Relaxed structures from a DFT study of F on O's site in amorphous In-Ga-Zn oxide (In:Ga:Zn = 2:1:1)

They can include metastable forms and reference structures, such as a clean host or a free molecule. Learned potentials proposed many of the starting structures, and made any amorphous part.

A periodic cell (FGa18In36O98Zn18, charge +1), relaxed in r2SCAN:
171
Lattice="13.1053 0 0 0 13.1053 0 0 0 13.1053" pbc="T T T"
O 4.954 11.39 0.078
O 2.142 2.138 0.213
O 2.324 5.44 0.251
O 8.939 4.337 0.428
O 10.514 6.713 0.359
In 2.863 11.166 0.397
Zn 11.886 11.802 0.448
O 12.335 0.992 0.546
In 11.073 4.608 0.471
O 6.493 0.525 0.552
Ga 1.045 0.7 0.645
In 8.564 13.094 0.606
In 8.019 6.302 0.825
In 4.399 5.558 0.854
O 1.731 9.382 0.858
Ga 9.008 9.791 0.876
O 7.76 8.393 1.016
In 5.706 2.4 1.056
In 0.994 6.724 1.339
O 10.319 12.387 1.548
O 4.916 8.697 1.573
O 12.605 5.37 1.71
O 6.231 5.746 1.894
O 12.664 11.186 2.046
In 5.469 12.168 2.02
In 10.972 1.3 2.135
O 8.894 1.526 2.086
Ga 0.433 9.651 2.198
O 4.376 1.256 2.258
In 2.606 2.54 2.261
O 12.706 8.055 2.335
O 1.579 0.31 2.39
O 10.886 3.419 2.373
O 3.546 11.165 2.406
O 3.901 4.207 2.527
In 10.681 7.599 2.499
O 9.873 9.556 2.497
O 7.039 10.816 2.485
O 6.868 3.045 2.6
In 8.834 3.817 2.578
O 2.614 7.07 2.593
O 9.203 6.053 2.74
O 0.567 2.768 2.781
In 6.607 8.79 2.809
In 3.318 9.002 2.882
In 10.936 11.287 3.287
In 12.561 4.303 3.473
Zn 7.638 1.401 3.599
O 6.291 0.082 3.697
Zn 3.125 5.602 3.677
Zn 2.299 12.009 3.668
In 5.865 4.473 3.764
O 1.497 9.816 3.783
O 11.612 0.435 3.922
In 0.494 1.112 4.127
Zn 7.631 11.651 4.144
Ga 4.636 1.172 4.166
O 4.808 9.118 4.347
O 2.716 2.024 4.385
O 6.974 7.611 4.449
O 7.903 4.5 4.652
O 10.346 7.843 4.688
O 9.446 11.72 4.669
O 4.699 5.824 4.782
O 3.909 12.669 4.827
O 1.734 5.006 4.924
In 8.657 6.488 4.858
O 8.828 1.736 5.028
O 5.427 2.624 5.014
O 12.001 10.413 4.998
O 11.563 5.067 5.057
Zn 10.099 0.358 5.292
Ga 5.173 7.529 5.334
Ga 0.405 9.354 5.268
O 1.145 12.563 5.265
Zn 4.767 10.85 5.376
O 0.223 2.702 5.601
Ga 2.019 3.262 5.567
O 0.376 7.506 5.618
O 6.644 10.943 5.645
Zn 10.389 9.588 5.721
Ga 1.882 6.445 6.112
O 3.156 7.734 6.06
In 8.138 3.17 6.338
In 11.516 6.863 6.255
In 11.948 3.798 6.678
In 2.846 12.824 6.689
O 9.506 6.33 6.84
Zn 4.88 2.531 6.905
O 0.787 10.14 6.926
O 3.578 10.883 6.869
In 12.889 12.055 6.876
O 11.031 0.066 7.014
O 5.806 7.328 7.018
O 2.928 2.943 7.072
Ga 7.559 10.693 7.131
O 9.362 10.287 7.188
O 10.043 3.236 7.261
O 11.29 8.609 7.412
In 2.594 9.163 7.486
O 6.793 2.057 7.56
O 1.143 0.374 7.815
O 4.42 0.616 7.837
O 2.058 5.446 7.787
Zn 6.307 0.241 7.938
O 7.485 4.645 7.886
O 12.23 5.551 7.881
Zn 5.775 5.671 7.874
Zn 10.685 1.703 8.157
O 7.781 12.234 8.179
O 4.913 4.023 8.432
Ga 8.942 5.618 8.438
O 1.082 7.943 8.518
Zn 5.503 8.488 8.495
O 7.036 9.599 8.5
In 10.028 11.987 8.524
O 12.411 2.777 8.616
Ga 3.048 4.003 8.65
Ga 0.662 6.209 8.742
In 9.605 8.726 8.74
O 12.156 11.358 8.827
In 12.67 9.282 8.928
Ga 0.77 1.688 9.045
Zn 6.65 3.258 9.118
O 3.822 9.111 9.147
O 8.35 7.204 9.291
Zn 3.483 0.53 9.563
O 10.02 0.767 9.674
O 2.331 2.51 9.674
O 5.574 6.739 9.7
O 9.726 4.828 9.912
O 9.347 10.547 9.943
O 2.459 11.969 9.872
In 11.682 4.316 9.952
O 11.22 8.206 10.089
Ga 3.646 10.602 10.172
In 7.244 10.869 10.179
O 0.267 5.423 10.337
O 5.232 11.502 10.298
O 3.208 4.816 10.529
O 0.121 0.912 10.57
Ga 8.541 1.231 10.74
O 7.644 2.823 10.659
Ga 7.127 7.282 10.68
In 0.448 11.936 10.683
Ga 4.184 6.357 10.82
O 0.554 9.831 10.842
F 2.512 7.357 10.882
O 7.422 12.909 10.881
O 4.338 1.247 11.128
O 6.721 9.013 11.247
Zn 8.517 4.348 11.516
In 11.495 1.254 11.691
In 3.241 2.915 11.706
Zn 1.484 5.627 11.712
Zn 10.079 10.96 11.652
O 11.622 12.129 11.711
In 5.585 12.921 11.844
O 11.547 3.45 11.864
O 7.615 6.043 11.884
O 3.287 9.74 11.865
Ga 1.592 8.837 11.981
In 11.47 7.946 12.09
O 9.504 1.239 12.32
O 4.769 6.966 12.415
O 0.414 7.461 12.488
In 5.294 9.053 12.731
O 1.361 12.296 12.722
O 4.807 3.696 12.891
O 10.626 9.612 12.942
O 8.43 11.165 12.862

A periodic cell (FGa18In36O98Zn18, charge +1), relaxed in HSE06:
171
Lattice="13.1053 0 0 0 13.1053 0 0 0 13.1053" pbc="T T T"
O 4.932 11.404 0.09
O 2.13 2.163 0.232
O 2.348 5.486 0.248
O 8.943 4.351 0.405
In 11.072 4.612 0.448
O 10.537 6.701 0.351
In 2.859 11.16 0.406
Zn 11.895 11.865 0.481
In 8.572 0.004 0.618
O 6.497 0.512 0.558
O 12.335 0.999 0.567
Ga 1.051 0.718 0.67
In 4.416 5.509 0.822
In 8.003 6.295 0.804
O 1.704 9.403 0.845
Ga 8.994 9.769 0.855
O 7.749 8.375 1.018
In 5.695 2.365 1.065
In 0.995 6.727 1.329
O 12.647 5.327 1.647
O 4.897 8.706 1.57
O 10.316 12.415 1.576
O 6.231 5.728 1.865
In 5.466 12.137 2.022
O 8.896 1.548 2.087
O 12.632 11.159 2.057
In 10.966 1.309 2.16
Ga 0.417 9.636 2.203
O 4.348 1.269 2.251
In 2.595 2.559 2.282
O 10.873 3.431 2.342
O 12.68 8.04 2.299
O 1.552 0.331 2.419
O 3.531 11.162 2.409
In 8.82 3.822 2.527
O 3.888 4.222 2.518
In 10.659 7.607 2.491
O 9.855 9.544 2.475
O 7.001 10.79 2.52
O 6.863 3.055 2.574
O 2.542 7.113 2.641
O 9.198 6.049 2.715
O 0.575 2.791 2.838
In 6.591 8.772 2.794
In 3.311 9.009 2.896
In 10.905 11.255 3.278
In 12.529 4.322 3.421
Zn 7.626 1.423 3.606
O 6.28 0.089 3.659
In 5.861 4.463 3.749
Zn 3.125 5.629 3.666
Zn 2.286 12.027 3.671
O 1.481 9.811 3.779
O 11.616 0.483 3.936
Ga 4.625 1.172 4.147
In 0.489 1.132 4.163
Zn 7.607 11.649 4.161
O 4.801 9.108 4.349
O 2.72 2.032 4.392
O 6.986 7.619 4.436
O 7.905 4.491 4.633
O 9.436 11.728 4.646
O 4.722 5.84 4.74
O 10.338 7.806 4.676
In 8.651 6.474 4.832
O 3.903 12.678 4.821
O 11.967 10.34 4.938
O 5.418 2.625 4.985
O 1.777 5.011 4.95
O 11.618 5.05 5.05
O 8.796 1.699 5.058
Zn 10.108 0.347 5.292
Ga 5.188 7.526 5.327
Ga 0.386 9.347 5.259
O 1.133 12.582 5.295
Zn 4.758 10.842 5.386
Ga 2.035 3.269 5.578
O 0.373 7.504 5.639
O 0.264 2.673 5.675
Zn 10.398 9.551 5.746
O 6.625 10.996 5.688
Ga 1.883 6.445 6.128
O 3.152 7.732 6.087
In 11.516 6.845 6.243
In 8.176 3.183 6.327
In 11.974 3.793 6.675
In 2.858 12.837 6.676
O 9.517 6.282 6.799
O 3.525 10.885 6.84
Zn 4.892 2.55 6.889
O 0.752 10.14 6.916
In 12.925 12.08 6.937
O 11.05 0.037 7.021
O 5.804 7.331 7.011
O 2.957 2.962 7.078
Ga 7.564 10.693 7.148
O 10.08 3.202 7.224
O 9.358 10.269 7.202
O 11.277 8.576 7.428
O 6.798 2.082 7.524
In 2.564 9.171 7.476
O 4.432 0.599 7.825
O 2.061 5.45 7.81
Zn 6.338 0.261 7.876
O 1.181 0.373 7.851
O 7.511 4.651 7.88
O 12.244 5.541 7.863
Zn 5.803 5.68 7.884
Zn 10.712 1.686 8.156
O 7.796 12.24 8.176
O 4.925 4.041 8.445
Ga 8.959 5.639 8.422
O 1.068 7.949 8.525
Zn 5.48 8.494 8.481
O 7 9.622 8.51
In 10.027 11.982 8.524
O 12.419 2.773 8.634
Ga 3.062 4.006 8.658
Ga 0.656 6.212 8.742
In 9.627 8.745 8.774
O 12.154 11.347 8.84
In 12.667 9.284 8.932
Ga 0.781 1.691 9.069
Zn 6.671 3.26 9.096
O 3.801 9.141 9.121
O 8.361 7.227 9.273
Zn 3.515 0.496 9.559
O 10.01 0.752 9.659
O 2.332 2.525 9.688
O 5.579 6.757 9.703
O 9.756 4.852 9.886
O 9.333 10.56 9.95
O 2.458 11.966 9.911
In 11.695 4.307 9.951
O 11.23 8.233 10.108
Ga 3.641 10.597 10.186
In 7.23 10.875 10.175
O 0.256 5.433 10.339
O 5.225 11.496 10.322
O 0.11 0.903 10.577
O 7.676 2.816 10.632
O 3.224 4.805 10.551
Ga 8.545 1.212 10.734
Ga 7.136 7.303 10.667
In 0.457 11.939 10.718
Ga 4.199 6.344 10.82
O 0.567 9.845 10.842
F 2.539 7.356 10.883
O 7.413 12.902 10.888
O 4.33 1.22 11.143
O 6.713 9.02 11.262
Zn 8.528 4.357 11.484
In 11.502 1.253 11.71
In 3.245 2.884 11.709
Zn 1.503 5.645 11.7
Zn 10.08 10.97 11.664
O 11.632 12.132 11.735
O 11.533 3.443 11.854
O 7.643 6.063 11.86
O 3.292 9.729 11.877
In 5.587 12.91 11.858
Ga 1.584 8.851 11.99
In 11.477 7.937 12.096
O 9.511 1.213 12.308
O 4.799 6.938 12.412
O 0.418 7.47 12.482
In 5.271 9.022 12.726
O 1.374 12.315 12.752
O 4.808 3.65 12.893
O 10.578 9.572 12.91
O 8.44 11.184 12.898

A periodic cell (FGa18In36O98Zn18, charge -1), relaxed in r2SCAN:
171
Lattice="13.1053 0 0 0 13.1053 0 0 0 13.1053" pbc="T T T"
O 4.902 11.475 0.147
O 2.081 2.136 0.263
In 11.107 4.666 0.31
O 8.965 4.344 0.4
O 6.5 0.573 0.5
O 12.314 0.885 0.533
O 10.276 6.825 0.53
In 2.859 11.102 0.506
Zn 11.929 11.804 0.473
Ga 1.037 0.658 0.67
In 8.507 12.974 0.669
In 8.009 6.319 0.846
Ga 8.973 9.721 0.76
In 5.709 2.453 1.039
In 4.241 5.643 0.959
O 7.622 8.433 0.977
In 1.013 6.773 1.225
O 1.872 9.355 1.175
O 10.294 12.316 1.522
O 4.919 8.797 1.623
O 12.584 5.438 1.661
O 6.185 5.76 1.89
In 10.954 1.277 2.103
O 8.882 1.484 2.058
O 12.625 11.148 2.095
In 5.422 12.246 2.06
O 4.405 1.29 2.281
In 2.588 2.531 2.301
O 10.902 3.404 2.284
O 12.717 8.04 2.33
Ga 0.442 9.647 2.319
O 1.566 0.34 2.437
O 2.769 6.915 2.416
O 9.779 9.54 2.444
In 8.865 3.824 2.523
In 10.663 7.594 2.506
O 7.051 10.924 2.458
O 3.562 11.224 2.53
O 6.89 3.078 2.587
O 3.836 4.224 2.581
O 9.147 5.999 2.806
O 0.567 2.817 2.876
In 6.608 8.902 2.858
In 3.272 8.963 2.887
In 10.865 11.238 3.284
In 12.489 4.36 3.395
Zn 7.646 1.452 3.606
O 6.299 0.132 3.732
In 5.876 4.519 3.754
Zn 3.07 5.597 3.795
Zn 2.329 12.055 3.769
O 11.611 0.45 3.896
O 1.499 9.777 3.905
In 0.471 1.141 4.182
Ga 4.646 1.232 4.21
Zn 7.605 11.714 4.177
O 2.753 2.055 4.407
O 4.748 9.119 4.368
O 6.971 7.665 4.46
O 7.841 4.53 4.726
O 10.363 7.797 4.67
O 9.429 11.79 4.665
O 4.714 5.859 4.796
In 8.628 6.491 4.871
O 3.952 12.744 4.932
O 8.891 1.83 4.971
O 5.48 2.658 5.043
O 11.97 10.372 4.989
O 1.762 5.014 5.082
O 11.6 4.999 5.09
Zn 10.116 0.414 5.29
Ga 0.365 9.313 5.319
O 1.177 12.601 5.316
Ga 5.168 7.558 5.361
Zn 4.761 10.87 5.405
Ga 2.063 3.252 5.646
O 0.353 7.464 5.578
O 6.651 10.789 5.58
Zn 10.393 9.505 5.731
O 0.302 2.614 5.763
O 3.142 7.7 6.12
Ga 1.814 6.46 6.316
In 11.543 6.793 6.273
In 8.161 3.186 6.355
In 12.02 3.781 6.753
O 9.524 6.337 6.831
In 2.932 12.906 6.805
O 3.548 10.912 6.879
In 12.924 12.085 6.9
O 11.094 0.138 6.985
Zn 4.993 2.466 6.953
O 0.771 10.111 6.968
O 3.009 2.803 7.11
O 5.808 7.401 7.056
Ga 7.549 10.761 7.118
O 9.317 10.178 7.157
O 10.073 3.243 7.254
O 11.307 8.562 7.378
In 2.616 9.168 7.503
O 6.88 2.078 7.637
O 8.001 12.41 7.812
O 1.18 0.34 7.899
O 7.498 4.706 7.895
O 2.057 5.309 7.86
Zn 5.778 5.716 7.875
O 4.547 0.6 8.006
O 12.277 5.532 7.96
Zn 10.691 1.748 8.213
O 1.086 7.755 8.337
Zn 6.482 0.308 8.352
O 4.97 4.029 8.381
Ga 8.972 5.647 8.435
In 10.026 12.01 8.417
Zn 5.523 8.554 8.55
O 6.912 9.841 8.566
O 12.417 2.805 8.71
Ga 3.119 3.937 8.665
In 9.659 8.76 8.749
In 12.736 9.231 8.802
O 12.109 11.334 8.766
Ga 0.75 6.046 9.005
Ga 0.753 1.689 9.083
Zn 6.698 3.337 9.143
O 3.815 9.182 9.175
O 8.353 7.263 9.264
Zn 3.493 0.712 9.655
O 10.032 0.749 9.682
O 2.321 2.489 9.711
O 5.559 6.747 9.731
O 9.74 4.854 9.887
O 9.319 10.617 9.891
O 2.576 12.099 9.987
In 11.733 4.42 10.105
O 11.25 8.416 10.122
Ga 3.656 10.651 10.225
In 7.29 10.819 10.406
O 7.174 13.084 10.433
O 3.334 4.73 10.481
O 0.875 9.869 10.453
O 5.283 11.382 10.521
O 0.134 0.862 10.59
Ga 8.508 1.224 10.704
O 7.676 2.852 10.683
Ga 7.141 7.236 10.664
F 2.59 7.347 10.714
In 0.535 11.931 10.662
Ga 4.197 6.274 10.884
O 4.32 1.38 11.266
O 6.741 8.938 11.282
Zn 8.595 4.359 11.506
Zn 0.979 5.755 11.532
Zn 10.227 10.822 11.536
In 11.426 1.11 11.631
Ga 1.723 8.793 11.65
O 11.724 12.002 11.704
In 3.147 3.051 11.808
O 11.328 3.184 11.778
O 12.046 5.714 11.783
In 5.527 12.973 11.85
O 7.626 6.028 11.885
O 3.301 9.733 11.923
In 11.404 7.74 12.078
O 9.411 0.953 12.268
O 0.486 7.744 12.448
O 4.703 6.968 12.474
O 8.357 11.116 12.693
In 5.354 9.004 12.79
O 1.349 12.217 12.787
O 10.556 9.496 12.86
O 4.723 3.788 12.996
O 2.153 5.456 13.059

A periodic cell (FGa18In36O98Zn18, charge -1), relaxed in HSE06:
171
Lattice="13.1053 0 0 0 13.1053 0 0 0 13.1053" pbc="T T T"
O 2.096 2.101 0.27
O 9.079 4.341 0.322
In 11.205 4.549 0.255
O 4.385 12.26 0.341
O 6.579 0.676 0.424
Zn 11.688 11.442 0.392
O 12.325 0.94 0.502
O 10.17 6.958 0.525
In 2.841 10.984 0.584
In 8.484 12.959 0.632
Ga 1.018 0.629 0.716
Ga 8.957 9.726 0.668
In 8.021 6.273 0.818
In 4.207 5.604 0.953
O 7.573 8.415 0.954
In 5.727 2.451 1.067
In 1.023 6.879 1.213
O 1.799 9.286 1.284
O 4.891 9.061 1.51
O 10.245 12.28 1.488
O 12.6 5.463 1.574
O 6.172 5.781 1.843
In 10.979 1.2 2.045
O 8.917 1.489 2.03
O 12.519 11.083 2.078
O 10.973 3.354 2.187
In 5.3 12.307 2.158
In 2.603 2.534 2.308
O 12.652 8.021 2.328
O 4.429 1.377 2.353
In 8.934 3.739 2.365
O 2.786 6.923 2.422
O 9.709 9.533 2.376
Ga 0.378 9.633 2.416
O 1.533 0.377 2.492
In 10.602 7.597 2.496
O 6.917 10.985 2.525
O 6.942 3.138 2.568
O 3.836 4.24 2.595
O 3.508 11.149 2.649
O 9.14 5.889 2.778
O 0.633 2.892 2.944
In 3.252 8.949 2.893
In 6.549 8.974 2.852
In 12.474 4.395 3.301
In 10.789 11.204 3.274
Zn 7.657 1.489 3.594
In 5.888 4.55 3.745
O 6.293 0.198 3.763
Zn 3.085 5.608 3.804
Zn 2.289 12.092 3.795
O 11.621 0.495 3.867
O 1.453 9.734 3.959
In 0.455 1.194 4.204
Zn 7.537 11.751 4.239
Ga 4.633 1.29 4.26
O 4.737 9.07 4.335
O 2.759 2.075 4.436
O 6.996 7.706 4.403
O 10.33 7.744 4.63
O 9.393 11.871 4.608
O 4.733 5.902 4.782
In 8.604 6.465 4.832
O 8.911 1.932 4.931
O 7.694 4.615 4.871
O 11.899 10.272 4.948
O 3.937 12.77 4.925
O 11.662 4.969 5.04
O 5.47 2.716 5.056
O 1.816 5.034 5.127
Zn 10.119 0.483 5.232
Ga 5.235 7.569 5.359
Ga 0.335 9.307 5.365
Zn 4.699 10.846 5.363
O 1.135 12.641 5.351
O 6.58 10.763 5.598
Ga 2.07 3.267 5.664
O 0.361 7.466 5.664
Zn 10.353 9.432 5.743
O 0.33 2.593 5.827
In 11.543 6.749 6.225
O 3.154 7.732 6.232
Ga 1.858 6.468 6.337
In 8.145 3.212 6.359
In 12.014 3.767 6.723
O 9.556 6.24 6.757
O 3.49 10.895 6.833
In 2.923 12.881 6.785
O 11.088 0.207 6.936
In 12.899 12.137 6.932
Zn 4.987 2.52 6.959
O 0.747 10.133 6.988
O 3.006 2.848 7.143
O 5.861 7.448 7.062
O 9.172 10.055 7.098
Ga 7.449 10.74 7.152
O 10.068 3.28 7.256
O 11.253 8.479 7.404
O 6.871 2.101 7.626
In 2.599 9.197 7.589
O 7.992 12.438 7.628
O 4.551 0.578 7.931
O 2.085 5.371 7.912
O 12.309 5.519 7.894
Zn 5.84 5.736 7.863
O 1.226 0.255 7.987
O 7.521 4.697 7.96
Zn 10.679 1.767 8.211
Zn 6.503 0.315 8.287
In 9.93 12.04 8.295
O 4.973 4.07 8.395
Ga 9.07 5.56 8.376
O 1.057 7.815 8.468
Zn 5.54 8.575 8.581
O 11.876 11.251 8.565
O 12.431 2.78 8.694
Ga 3.126 3.97 8.692
In 9.619 8.773 8.72
In 12.7 9.286 8.727
O 6.77 10.025 8.687
Ga 0.718 6.06 8.989
Ga 0.765 1.675 9.084
Zn 6.682 3.322 9.163
O 8.443 7.191 9.201
O 3.854 9.279 9.221
O 9.982 0.708 9.615
Zn 3.56 0.784 9.585
O 2.32 2.491 9.713
O 5.579 6.748 9.729
O 9.307 10.633 9.825
O 9.83 4.824 9.859
In 11.808 4.383 10.107
O 11.214 8.648 10.222
O 2.838 12.148 10.184
O 0.839 9.982 10.355
Ga 3.814 10.624 10.432
O 7.09 13.013 10.369
O 3.337 4.713 10.524
O 0.169 0.837 10.589
Ga 7.237 7.094 10.585
In 7.392 10.782 10.618
Ga 8.475 1.13 10.663
O 7.719 2.789 10.652
F 2.62 7.342 10.693
Ga 4.218 6.255 10.88
In 0.806 12.007 10.878
Zn 10.784 10.498 11.031
O 4.494 1.506 11.104
O 5.415 11.009 11.241
O 7.005 8.768 11.271
Zn 8.661 4.286 11.448
Ga 1.659 8.81 11.486
In 11.451 1.018 11.631
Zn 0.958 5.768 11.566
O 11.417 3.121 11.738
O 11.861 11.935 11.656
In 3.189 2.977 11.801
O 11.994 5.735 11.789
O 7.632 5.912 11.858
In 5.481 13.025 11.886
O 3.157 9.725 11.983
In 11.39 7.743 12.135
O 9.429 0.85 12.198
O 0.45 7.802 12.381
O 4.75 6.909 12.475
In 5.682 8.772 12.812
O 10.598 9.641 12.812
O 8.101 11.077 12.79
O 1.332 12.161 12.918
O 4.685 3.749 13.042
O 2.139 5.558 13.085

A periodic cell (Ga18In36O99Zn18), relaxed in r2SCAN:
171
Lattice="13.1053 0 0 0 13.1053 0 0 0 13.1053" pbc="T T T"
O 2.034 2.164 0.225
O 2.123 5.396 0.183
O 4.929 11.475 0.153
O 8.925 4.349 0.412
In 11.046 4.634 0.354
Zn 11.669 11.598 0.382
O 6.448 0.604 0.458
O 12.248 0.886 0.499
O 10.183 6.888 0.525
In 2.9 11.278 0.495
Ga 0.952 0.695 0.646
In 8.439 12.963 0.595
Ga 8.952 9.764 0.688
In 7.98 6.323 0.833
In 4.219 5.628 0.888
O 7.619 8.435 0.941
O 1.694 9.56 0.936
In 5.68 2.482 1
In 0.925 6.73 1.359
O 10.186 12.282 1.483
O 4.876 8.752 1.561
O 12.427 5.497 1.765
O 6.13 5.769 1.84
In 10.889 1.241 2.044
O 8.825 1.468 2.004
O 12.546 11.207 2.028
In 5.446 12.267 2.054
In 2.569 2.533 2.249
O 4.39 1.294 2.254
O 10.857 3.368 2.291
O 12.672 8.113 2.293
Ga 0.376 9.725 2.267
O 1.549 0.315 2.387
O 9.752 9.556 2.387
O 3.843 4.218 2.52
O 2.674 7.046 2.467
In 10.618 7.605 2.497
O 7.013 10.921 2.5
O 3.551 11.218 2.507
O 6.854 3.084 2.565
In 8.833 3.823 2.551
O 0.534 2.783 2.781
O 9.118 6.004 2.804
In 6.595 8.89 2.793
In 3.288 9.029 2.877
In 10.82 11.25 3.259
In 12.455 4.279 3.422
Zn 7.631 1.427 3.558
In 5.849 4.519 3.738
Zn 3.112 5.62 3.679
Zn 2.322 12.082 3.744
O 6.271 0.137 3.752
O 11.569 0.433 3.845
O 1.482 9.813 3.809
In 0.431 1.119 4.117
Ga 4.618 1.232 4.19
Zn 7.579 11.686 4.212
O 4.781 9.155 4.32
O 2.715 2.038 4.354
O 6.96 7.657 4.411
O 7.809 4.536 4.701
O 10.342 7.848 4.654
O 9.415 11.78 4.668
O 4.69 5.886 4.769
O 8.883 1.85 4.913
O 1.741 4.999 4.903
In 8.616 6.496 4.862
O 3.921 12.729 4.913
O 5.418 2.678 5.024
O 11.995 10.389 4.97
O 11.548 5.041 5.052
Zn 10.094 0.422 5.259
Ga 5.192 7.593 5.316
Ga 0.406 9.36 5.298
O 1.149 12.604 5.296
Zn 4.759 10.871 5.401
O 0.233 2.684 5.628
Ga 2.024 3.252 5.564
O 0.398 7.512 5.616
O 6.636 10.773 5.625
Zn 10.401 9.561 5.704
O 3.145 7.786 6.024
Ga 1.92 6.45 6.061
In 11.531 6.857 6.209
In 8.12 3.17 6.314
In 11.967 3.817 6.708
O 9.52 6.376 6.811
In 2.907 12.851 6.794
Zn 4.935 2.476 6.932
O 3.576 10.877 6.905
In 12.906 12.098 6.888
O 11.08 0.16 6.954
O 5.791 7.435 7.028
O 0.802 10.115 6.971
O 2.941 2.879 7.063
O 9.321 10.204 7.118
O 10.025 3.287 7.227
Ga 7.54 10.761 7.156
O 11.342 8.576 7.434
In 2.631 9.133 7.53
O 6.836 2.089 7.601
O 2.165 5.454 7.682
O 12.286 5.616 7.814
Zn 5.811 5.721 7.785
O 7.989 12.443 7.753
O 1.174 0.357 7.884
O 4.521 0.61 7.945
O 7.512 4.709 7.859
Zn 10.668 1.782 8.173
Zn 6.465 0.314 8.318
O 4.948 4.064 8.339
Ga 9.033 5.586 8.397
In 9.994 12.056 8.385
O 12.386 2.811 8.621
Ga 3.087 4 8.613
Zn 5.58 8.569 8.558
O 7.02 9.797 8.631
Ga 0.749 6.122 8.675
O 1.155 7.891 8.682
In 9.622 8.787 8.681
O 12.095 11.354 8.748
In 12.749 9.307 8.873
Ga 0.745 1.746 9.035
Zn 6.684 3.353 9.099
O 3.834 9.056 9.213
O 8.492 7.21 9.295
Zn 3.477 0.667 9.592
O 10.008 0.784 9.641
O 2.355 2.494 9.65
O 5.709 6.679 9.671
O 9.773 4.794 9.869
O 9.348 10.647 9.852
O 2.601 12.003 9.874
O 0.66 4.986 10.085
In 11.751 4.337 10.188
O 11.2 8.628 10.243
Ga 3.672 10.561 10.234
O 7.141 13.074 10.377
O 3.342 4.768 10.451
In 7.378 10.791 10.545
O 0.122 0.947 10.56
O 7.639 2.855 10.649
Ga 7.255 7.218 10.645
O 5.313 11.26 10.573
Ga 8.47 1.224 10.655
In 0.613 12.041 10.681
O 0.666 9.953 10.761
Ga 4.497 6.057 10.851
Zn 10.761 10.465 11.112
O 4.261 1.298 11.23
O 6.758 8.868 11.282
Zn 8.589 4.325 11.499
In 11.383 1.075 11.611
O 11.759 12.011 11.64
In 3.114 2.983 11.73
O 11.275 3.15 11.84
Zn 0.945 5.668 11.82
In 5.527 12.94 11.808
O 11.967 5.712 11.874
O 7.532 5.954 11.879
O 3.27 9.723 11.929
In 11.403 7.72 12.147
Ga 1.508 9.108 12.14
O 9.36 0.948 12.221
O 4.527 6.987 12.37
O 0.525 7.622 12.475
In 5.3 9.021 12.722
O 8.111 11.089 12.717
O 1.448 12.357 12.701
O 4.703 3.788 12.887
O 10.621 9.617 12.859
